Relaxed surfaces of NiCo2Ta3Te6 (P31m)

Miller indices refer to the conventional cell with roughly a = 6.9 Å, c = 6.9 Å. A slab's termination, or an adsorbate's site, needn't be the most stable one. Unless it was free, the lattice is the bulk crystal's, which may come from another functional.

A (0001) slab (4 Co, 2 Ni, 6 Ta and 12 Te atoms, net moment 0.6 μB), relaxed in r2SCAN+rVV10 with the first 9 atoms held:
24
Lattice="6.8899 0 0 -3.445 5.9669 0 0 0 25.5406" pbc="T T F"
Co 3.445 1.989 9.979
Co 0 3.978 9.979
Ni 0 0 10.081
Te 4.572 0 11.155
Te 1.159 2.007 11.155
Te -2.286 3.959 11.155
Te 0 0 14.41
Te 3.445 1.989 14.385
Te 0 3.978 14.385
Te 3.445 1.989 7.441
Te 0 3.978 7.441
Te 0 0 7.477
Ta 2.315 0 9.142
Ta -1.158 2.005 9.142
Ta 2.287 3.962 9.142
Ta 2.317 0 16.075
Ta -1.159 2.007 16.075
Ta 2.286 3.96 16.075
Co 3.445 1.989 16.912
Co 0 3.978 16.912
Ni 0 0 17.002
Te 4.576 0 18.096
Te 1.157 2.004 18.096
Te -2.288 3.963 18.096
